Relaxed surfaces of Ti3SiO (Cmcm)

Miller indices refer to the conventional cell with roughly a = 3.2 Å, b = 10.3 Å, c = 8.0 Å. A slab's termination, or an adsorbate's site, needn't be the most stable one. Unless it was free, the lattice is the bulk crystal's, which may come from another functional.

A (130) slab (8 O, 8 Si and 24 Ti atoms), relaxed in r2SCAN:
40
Lattice="7.0132 0 0 0 7.9403 0 0 0 22.7249" pbc="T T F"
Si 2.046 5.955 7.222
Ti 6.962 4.431 7.746
Ti 4.544 5.955 7.739
Ti 6.962 7.479 7.746
O 4.891 0.027 7.826
O 4.891 3.944 7.826
Si 0.846 1.985 8.027
Ti 2.864 0.38 8.16
Ti 2.864 3.59 8.16
Ti 5.309 1.985 8.297
Si 6.836 5.955 9.682
Ti 2.359 5.955 9.819
Ti 4.859 4.353 10.032
Ti 4.859 7.557 10.032
O 2.752 0.011 10.216
O 2.752 3.959 10.216
Ti 0.66 0.433 10.346
Ti 0.66 3.537 10.346
Ti 3.178 1.985 10.567
Si 5.701 1.985 10.74
Si 4.727 5.955 11.985
Ti 0.237 5.955 12.158
Ti 2.754 4.403 12.379
Ti 2.754 7.507 12.379
O 0.662 3.981 12.508
O 0.662 7.929 12.508
Ti 5.569 0.383 12.692
Ti 5.569 3.587 12.692
Ti 1.056 1.985 12.906
Si 3.591 1.985 13.043
Ti 5.119 5.955 14.428
Ti 0.551 4.35 14.564
Ti 0.551 7.56 14.564
Si 2.568 5.955 14.698
O 5.537 3.997 14.899
O 5.537 7.914 14.899
Ti 3.466 0.461 14.978
Ti 5.883 1.985 14.986
Ti 3.466 3.509 14.978
Si 1.369 1.985 15.503

A (130) slab with H added as an adsorbate (1 H, 8 O, 8 Si and 24 Ti atoms), relaxed in r2SCAN with the first 20 atoms held:
41
Lattice="7.0132 0 0 0 7.9403 0 0 0 22.7249" pbc="T T F"
Si 2.046 5.955 5.972
Ti 6.962 4.431 6.496
Ti 4.544 5.955 6.489
Ti 6.962 7.479 6.496
O 4.891 0.027 6.576
O 4.891 3.944 6.576
Si 0.846 1.985 6.777
Ti 2.864 0.38 6.91
Ti 2.864 3.59 6.91
Ti 5.309 1.985 7.047
Si 6.836 5.955 8.432
Ti 2.359 5.955 8.569
Ti 4.859 4.353 8.782
Ti 4.859 7.557 8.782
O 2.752 0.011 8.966
O 2.752 3.959 8.966
Ti 0.66 0.433 9.096
Ti 0.66 3.537 9.096
Ti 3.178 1.985 9.317
Si 5.701 1.985 9.49
Si 4.728 5.955 10.731
Ti 0.241 5.955 10.905
Ti 2.756 4.401 11.125
Ti 2.756 7.51 11.125
O 0.652 3.98 11.261
O 0.652 7.93 11.261
Ti 5.554 0.39 11.448
Ti 5.554 3.58 11.448
Ti 1.048 1.985 11.631
Si 3.573 1.985 11.789
Ti 5.097 5.955 13.168
Ti 0.551 4.335 13.314
Ti 0.551 7.575 13.314
Si 2.548 5.955 13.437
O 5.54 4.018 13.635
O 5.54 7.892 13.635
Ti 3.45 0.473 13.757
Ti 5.859 1.985 13.768
Ti 3.45 3.497 13.757
Si 1.317 1.985 14.232
H 4.202 1.985 14.751

A (130) slab with H added as an adsorbate (1 H, 8 O, 8 Si and 24 Ti atoms), relaxed in r2SCAN with the first 20 atoms held:
41
Lattice="7.0132 0 0 0 7.9403 0 0 0 22.7249" pbc="T T F"
Si 2.046 5.955 5.972
Ti 6.962 4.431 6.496
Ti 4.544 5.955 6.489
Ti 6.962 7.479 6.496
O 4.891 0.027 6.576
O 4.891 3.944 6.576
Si 0.846 1.985 6.777
Ti 2.864 0.38 6.91
Ti 2.864 3.59 6.91
Ti 5.309 1.985 7.047
Si 6.836 5.955 8.432
Ti 2.359 5.955 8.569
Ti 4.859 4.353 8.782
Ti 4.859 7.557 8.782
O 2.752 0.011 8.966
O 2.752 3.959 8.966
Ti 0.66 0.433 9.096
Ti 0.66 3.537 9.096
Ti 3.178 1.985 9.317
Si 5.701 1.985 9.49
Si 4.725 5.955 10.758
Ti 0.232 5.954 10.905
Ti 2.751 4.394 11.12
Ti 2.75 7.516 11.119
O 0.668 3.985 11.273
O 0.668 7.924 11.273
Ti 5.572 0.39 11.447
Ti 5.572 3.579 11.447
Ti 1.056 1.984 11.645
Si 3.578 1.984 11.77
Ti 5.18 5.954 13.22
Ti 0.576 4.409 13.338
Ti 0.576 7.499 13.338
Si 2.631 5.953 13.422
O 5.521 0.034 13.618
O 5.52 3.933 13.618
Ti 3.48 0.466 13.711
Ti 3.479 3.5 13.711
Ti 5.934 1.984 13.762
H 6.874 5.954 14.208
Si 1.394 1.983 14.254

A (130) slab with OH added as an adsorbate (1 H, 9 O, 8 Si and 24 Ti atoms), relaxed in r2SCAN with the first 20 atoms held:
42
Lattice="7.0132 0 0 0 7.9403 0 0 0 22.7249" pbc="T T F"
Si 2.046 5.955 5.972
Ti 6.962 4.431 6.496
Ti 4.544 5.955 6.489
Ti 6.962 7.479 6.496
O 4.891 0.027 6.576
O 4.891 3.944 6.576
Si 0.846 1.985 6.777
Ti 2.864 0.38 6.91
Ti 2.864 3.59 6.91
Ti 5.309 1.985 7.047
Si 6.836 5.955 8.432
Ti 2.359 5.955 8.569
Ti 4.859 4.353 8.782
Ti 4.859 7.557 8.782
O 2.752 0.011 8.966
O 2.752 3.959 8.966
Ti 0.66 0.433 9.096
Ti 0.66 3.537 9.096
Ti 3.178 1.985 9.317
Si 5.701 1.985 9.49
Si 4.729 5.955 10.732
Ti 0.238 5.955 10.897
Ti 2.757 4.4 11.125
Ti 2.757 7.51 11.125
O 0.654 3.984 11.259
O 0.654 7.927 11.258
Ti 5.553 0.393 11.45
Ti 5.553 3.577 11.45
Ti 1.045 1.985 11.621
Si 3.57 1.985 11.791
Ti 5.108 5.955 13.168
Ti 0.57 4.345 13.31
Ti 0.57 7.566 13.31
Si 2.569 5.955 13.458
O 5.567 4.027 13.616
O 5.567 7.884 13.616
Ti 3.445 0.49 13.768
Ti 5.885 1.985 13.784
Ti 3.444 3.48 13.768
Si 1.29 1.985 14.219
O 4.305 1.985 15.082
H 4.172 1.985 16.033

A (130) slab with OH added as an adsorbate (1 H, 9 O, 8 Si and 24 Ti atoms), relaxed in r2SCAN with the first 20 atoms held:
42
Lattice="7.0132 0 0 0 7.9403 0 0 0 22.7249" pbc="T T F"
Si 2.046 5.955 5.972
Ti 6.962 4.431 6.496
Ti 4.544 5.955 6.489
Ti 6.962 7.479 6.496
O 4.891 0.027 6.576
O 4.891 3.944 6.576
Si 0.846 1.985 6.777
Ti 2.864 0.38 6.91
Ti 2.864 3.59 6.91
Ti 5.309 1.985 7.047
Si 6.836 5.955 8.432
Ti 2.359 5.955 8.569
Ti 4.859 4.353 8.782
Ti 4.859 7.557 8.782
O 2.752 0.011 8.966
O 2.752 3.959 8.966
Ti 0.66 0.433 9.096
Ti 0.66 3.537 9.096
Ti 3.178 1.985 9.317
Si 5.701 1.985 9.49
Si 4.734 5.955 10.764
Ti 0.239 5.955 10.921
Ti 2.759 4.39 11.113
Ti 2.759 7.521 11.113
O 0.672 3.983 11.281
O 0.672 7.927 11.281
Ti 5.578 0.393 11.442
Ti 5.578 3.578 11.442
Ti 1.061 1.985 11.655
Si 3.581 1.985 11.761
Ti 5.197 5.955 13.241
Ti 0.606 4.419 13.365
Si 2.68 5.955 13.393
Ti 0.606 7.491 13.365
O 5.512 0.062 13.602
O 5.512 3.907 13.602
Ti 3.478 0.469 13.698
Ti 3.478 3.5 13.698
Ti 5.944 1.985 13.769
Si 1.397 1.985 14.275
O 6.814 5.955 14.576
H 6.882 5.955 15.534

A (130) slab with N added as an adsorbate (1 N, 8 O, 8 Si and 24 Ti atoms), relaxed in RPBE with the first 21 atoms held:
41
Lattice="7.1024 0 0 0 8.0304 0 0 0 22.8358" pbc="T T F"
Si 2.076 6.023 5.986
Ti 7.065 4.479 6.508
Ti 4.61 6.023 6.504
Ti 7.065 7.567 6.508
O 4.961 0.033 6.564
O 4.961 3.982 6.564
Si 0.869 2.008 6.797
Ti 2.906 0.381 6.925
Ti 2.906 3.635 6.925
Ti 5.388 2.008 7.069
Si 6.921 6.023 8.46
Ti 2.392 6.023 8.611
Ti 4.922 4.402 8.819
Ti 4.922 7.643 8.819
O 2.787 0.012 9.006
O 2.787 4.004 9.006
Ti 0.669 0.441 9.132
Ti 0.669 3.574 9.132
Ti 3.222 2.008 9.363
Si 5.776 2.008 9.541
Si 4.777 6.023 10.794
Ti 0.218 6.023 10.957
Ti 2.776 4.47 11.196
Ti 2.776 7.575 11.196
O 0.645 4.031 11.333
O 0.645 8.015 11.333
Ti 5.592 0.411 11.538
Ti 5.592 3.605 11.539
Ti 1.011 2.008 11.689
Si 3.568 2.008 11.861
Ti 5.191 6.023 13.245
Ti 0.606 4.389 13.404
Ti 0.606 7.657 13.404
Si 2.626 6.023 13.567
O 5.692 4.098 13.678
O 5.692 7.948 13.678
Ti 3.514 0.549 13.932
Ti 3.514 3.466 13.932
Ti 5.941 2.007 13.964
Si 1.309 2.008 14.297
N 4.297 2.008 14.938

A (130) slab with N added as an adsorbate (1 N, 8 O, 8 Si and 24 Ti atoms), relaxed in RPBE with the first 21 atoms held:
41
Lattice="7.1024 0 0 0 8.0304 0 0 0 22.8358" pbc="T T F"
Si 2.076 6.023 5.986
Ti 7.065 4.479 6.508
Ti 4.61 6.023 6.504
Ti 7.065 7.567 6.508
O 4.961 0.033 6.564
O 4.961 3.982 6.564
Si 0.869 2.008 6.797
Ti 2.906 0.381 6.925
Ti 2.906 3.635 6.925
Ti 5.388 2.008 7.069
Si 6.921 6.023 8.46
Ti 2.392 6.023 8.611
Ti 4.922 4.402 8.819
Ti 4.922 7.643 8.819
O 2.787 0.012 9.006
O 2.787 4.004 9.006
Ti 0.669 0.441 9.132
Ti 0.669 3.574 9.132
Ti 3.222 2.008 9.363
Si 5.776 2.008 9.541
Si 4.777 6.023 10.794
Ti 0.237 6.023 10.967
Ti 2.773 4.434 11.191
Ti 2.773 7.611 11.191
O 0.667 4.027 11.35
O 0.667 8.019 11.35
Ti 5.641 0.394 11.517
Ti 5.641 3.621 11.517
Ti 1.051 2.008 11.751
Si 3.607 2.008 11.842
Ti 5.299 6.023 13.349
Si 2.73 6.023 13.43
Ti 0.583 4.51 13.559
Ti 0.583 7.536 13.559
O 5.534 0.104 13.705
O 5.534 3.911 13.705
Ti 3.505 0.463 13.794
Ti 3.505 3.553 13.794
Ti 6.013 2.008 13.874
Si 1.408 2.008 14.399
N 6.946 6.023 14.444

A (130) slab with OH added as an adsorbate (1 H, 9 O, 8 Si and 24 Ti atoms), relaxed in RPBE with the first 21 atoms held:
42
Lattice="7.1024 0 0 0 8.0304 0 0 0 22.8358" pbc="T T F"
Si 2.076 6.023 5.986
Ti 7.065 4.479 6.508
Ti 4.61 6.023 6.504
Ti 7.065 7.567 6.508
O 4.961 0.033 6.564
O 4.961 3.982 6.564
Si 0.869 2.008 6.797
Ti 2.906 0.381 6.925
Ti 2.906 3.635 6.925
Ti 5.388 2.008 7.069
Si 6.921 6.023 8.46
Ti 2.392 6.023 8.611
Ti 4.922 4.402 8.819
Ti 4.922 7.643 8.819
O 2.787 0.012 9.006
O 2.787 4.004 9.006
Ti 0.669 0.441 9.132
Ti 0.669 3.574 9.132
Ti 3.222 2.008 9.363
Si 5.776 2.008 9.541
Si 4.777 6.023 10.794
Ti 0.229 6.023 10.96
Ti 2.784 4.452 11.199
Ti 2.785 7.594 11.2
O 0.653 4.029 11.329
O 0.653 8.017 11.328
Ti 5.612 0.397 11.523
Ti 5.612 3.618 11.523
Ti 1.048 2.008 11.692
Si 3.611 2.008 11.878
Ti 5.151 6.023 13.254
Ti 0.559 4.392 13.403
Ti 0.561 7.655 13.402
Si 2.579 6.023 13.545
O 5.622 4.084 13.73
O 5.625 7.961 13.728
Ti 3.458 0.492 13.874
Ti 5.93 2.008 13.881
Ti 3.456 3.525 13.87
Si 1.283 2.008 14.318
O 4.328 2.016 15.213
H 4.206 2.018 16.173

A (130) slab with OH added as an adsorbate (1 H, 9 O, 8 Si and 24 Ti atoms), relaxed in RPBE with the first 21 atoms held:
42
Lattice="7.1024 0 0 0 8.0304 0 0 0 22.8358" pbc="T T F"
Si 2.076 6.023 5.986
Ti 7.065 4.479 6.508
Ti 4.61 6.023 6.504
Ti 7.065 7.567 6.508
O 4.961 0.033 6.564
O 4.961 3.982 6.564
Si 0.869 2.008 6.797
Ti 2.906 0.381 6.925
Ti 2.906 3.635 6.925
Ti 5.388 2.008 7.069
Si 6.921 6.023 8.46
Ti 2.392 6.023 8.611
Ti 4.922 4.402 8.819
Ti 4.922 7.643 8.819
O 2.787 0.012 9.006
O 2.787 4.004 9.006
Ti 0.669 0.441 9.132
Ti 0.669 3.574 9.132
Ti 3.222 2.008 9.363
Si 5.776 2.008 9.541
Si 4.777 6.023 10.794
Ti 0.228 6.023 10.983
Ti 2.783 4.442 11.182
Ti 2.783 7.604 11.182
O 0.669 4.029 11.347
O 0.669 8.017 11.348
Ti 5.635 0.395 11.513
Ti 5.635 3.62 11.513
Ti 1.057 2.008 11.724
Si 3.616 2.008 11.841
Ti 5.239 6.023 13.325
Ti 0.595 4.463 13.458
Si 2.689 6.024 13.47
Ti 0.595 7.583 13.458
O 5.547 0.064 13.714
O 5.547 3.953 13.714
Ti 3.489 0.472 13.791
Ti 3.489 3.545 13.791
Ti 5.991 2.008 13.853
Si 1.39 2.008 14.37
O 6.887 6.023 14.689
H 6.915 6.022 15.658

A (130) slab (20 O, 20 Si and 60 Ti atoms), relaxed in r2SCAN:
100
Lattice="7.0132 0 0 0 15.8805 0 0 0 28.6667" pbc="T T F"
O 6.131 13.813 8.448
Si 2.048 5.938 9.009
Si 2.162 13.903 9.033
Ti 0.051 12.456 9.441
Ti 4.553 5.947 9.548
Ti 4.572 13.901 9.51
Ti 6.975 15.33 9.498
Ti 6.96 4.426 9.565
Ti 6.961 7.475 9.562
O 4.89 7.967 9.639
O 4.844 0.072 9.709
O 4.89 3.932 9.65
Si 0.84 1.974 9.834
Ti 2.838 0.36 9.946
Ti 2.86 3.589 9.943
Ti 2.867 8.291 9.937
Si 0.843 9.922 9.852
Ti 2.845 11.527 9.956
Ti 5.318 1.98 10.139
Ti 5.307 9.905 10.151
Si 6.825 5.953 11.507
Si 6.839 13.871 11.508
Ti 2.349 5.956 11.59
Ti 2.371 13.894 11.606
Ti 4.888 15.495 11.849
Ti 4.86 4.344 11.854
Ti 4.861 7.566 11.855
Ti 4.833 12.296 11.858
O 2.764 0.013 11.988
O 2.75 3.955 11.988
O 2.748 7.955 11.99
O 2.741 11.901 12.009
Ti 0.65 0.432 12.155
Ti 0.648 3.531 12.154
Ti 0.647 8.374 12.152
Ti 0.657 11.467 12.156
Ti 3.179 9.932 12.328
Ti 3.174 1.981 12.35
Si 5.7 1.981 12.581
Si 5.706 9.923 12.592
Si 4.755 5.956 13.833
Si 4.743 13.893 13.829
Ti 0.271 5.956 13.998
Ti 0.258 13.899 13.984
Ti 2.755 4.372 14.105
Ti 2.752 7.537 14.103
Ti 2.734 12.314 14.112
Ti 2.75 15.478 14.106
O 0.646 0 14.333
O 0.655 3.971 14.329
O 0.646 7.94 14.333
O 0.638 11.91 14.337
Ti 5.555 0.402 14.561
Ti 5.571 3.566 14.555
Ti 5.554 8.344 14.564
Ti 5.55 11.509 14.561
Ti 1.034 1.982 14.683
Ti 1.021 9.925 14.669
Si 3.562 1.988 14.838
Si 3.551 9.925 14.833
Si 2.599 5.957 16.075
Si 2.605 13.899 16.086
Ti 5.126 5.948 16.339
Ti 5.132 13.899 16.316
Ti 0.636 4.413 16.51
Ti 0.645 7.507 16.515
Ti 0.644 12.349 16.513
Ti 0.643 15.448 16.512
O 5.565 3.979 16.658
O 5.558 7.925 16.676
O 5.555 11.926 16.679
O 5.541 15.868 16.679
Ti 3.417 0.385 16.818
Ti 3.473 3.585 16.809
Ti 3.444 8.315 16.812
Ti 3.446 11.536 16.813
Ti 5.934 1.987 17.061
Ti 5.956 9.924 17.076
Si 1.466 2.009 17.159
Si 1.481 9.928 17.16
Ti 2.999 5.976 18.516
Ti 2.988 13.9 18.528
Ti 5.46 4.354 18.711
Ti 5.438 7.59 18.73
Ti 5.446 12.291 18.723
Ti 5.467 15.521 18.721
Si 0.449 5.959 18.814
Si 0.452 13.906 18.832
O 3.415 7.913 19.028
O 3.416 11.948 19.016
O 3.461 15.808 18.958
Ti 1.344 8.405 19.105
Ti 3.752 9.934 19.118
Ti 1.345 11.455 19.101
Ti 1.33 0.551 19.169
Ti 3.734 1.98 19.157
Ti 1.241 3.424 19.225
Si 6.143 1.977 19.634
Si 6.257 9.943 19.658
O 2.175 2.068 20.219

A (130) slab with Ti6O2 beyond the crystal's formula (20 O, 18 Si and 60 Ti atoms), relaxed in r2SCAN:
98
Lattice="7.9403 0 0 0 14.0263 0 0 0 25.0527" pbc="T T F"
Si 5.955 11.976 7.184
Ti 4.437 0.062 7.75
Ti 7.473 0.062 7.75
Ti 5.955 9.459 7.701
O 0.037 2.13 7.832
O 3.933 2.13 7.832
Ti 4.409 7.08 7.764
Ti 7.501 7.08 7.764
O 0.026 9.119 7.813
O 3.944 9.119 7.813
Ti 5.955 2.453 7.871
Si 1.985 6.197 7.97
Si 1.985 13.158 8.034
Ti 0.372 11.151 8.117
Ti 3.598 11.151 8.117
Ti 1.985 1.666 8.335
Ti 0.539 4.086 8.269
Ti 3.431 4.086 8.269
Ti 1.985 8.703 8.27
Si 5.955 0.192 9.696
Ti 5.955 4.644 9.723
Si 5.955 7.169 9.669
Ti 5.955 11.676 9.768
Ti 4.352 9.152 10.006
Ti 7.558 9.152 10.006
Ti 4.351 2.16 10.072
Ti 7.559 2.16 10.072
O 0.019 4.275 10.245
O 3.951 4.275 10.245
O 0.012 11.27 10.158
O 3.958 11.27 10.158
Ti 0.435 6.354 10.322
Ti 3.535 6.354 10.322
Ti 0.423 13.37 10.34
Ti 3.547 13.37 10.34
Ti 1.985 10.847 10.511
Ti 1.985 3.79 10.638
Si 1.985 8.322 10.733
Si 1.985 1.276 10.796
Si 5.955 9.265 11.959
Si 5.955 2.258 12.053
Ti 5.955 6.741 12.161
Ti 5.955 13.758 12.184
Ti 4.383 4.268 12.329
Ti 7.527 4.268 12.329
Ti 4.383 11.27 12.28
Ti 7.527 11.27 12.28
O 0 6.367 12.526
O 3.97 6.367 12.526
O 0 13.38 12.526
O 3.97 13.38 12.526
Ti 0.413 8.466 12.723
Ti 3.557 8.466 12.723
Ti 0.413 1.464 12.773
Ti 3.557 1.464 12.773
Ti 1.985 5.993 12.892
Ti 1.985 13.003 12.869
Si 1.985 10.477 12.999
Si 1.985 3.469 13.093
Si 5.955 4.412 14.32
Si 5.955 11.458 14.257
Ti 5.955 8.944 14.414
Ti 5.955 1.887 14.541
Ti 4.406 6.38 14.731
Ti 7.505 6.38 14.731
Ti 4.393 13.39 14.713
Ti 7.517 13.39 14.713
O 3.99 8.46 14.808
O 7.921 8.46 14.808
O 3.982 1.465 14.895
O 7.928 1.465 14.895
Ti 0.382 3.582 15.047
Ti 3.588 3.582 15.047
Ti 0.381 10.574 14.981
Ti 3.589 10.574 14.981
Ti 1.985 1.058 15.285
Ti 1.985 8.091 15.33
Si 1.985 5.566 15.384
Si 1.985 12.542 15.356
Ti 5.955 11.068 16.717
Ti 5.955 4.031 16.783
Ti 4.509 8.648 16.783
Ti 7.401 8.648 16.783
Ti 4.342 1.583 16.936
Ti 7.568 1.583 16.936
Si 5.955 13.602 17.018
Si 5.955 6.538 17.083
O 3.997 3.615 17.24
O 7.914 3.615 17.24
Ti 1.985 10.281 17.182
O 4.007 10.604 17.22
O 7.903 10.604 17.22
Ti 0.439 5.654 17.288
Ti 3.531 5.654 17.288
Ti 0.467 12.672 17.303
Ti 3.503 12.672 17.303
Ti 1.985 3.275 17.352
Si 1.985 0.758 17.868
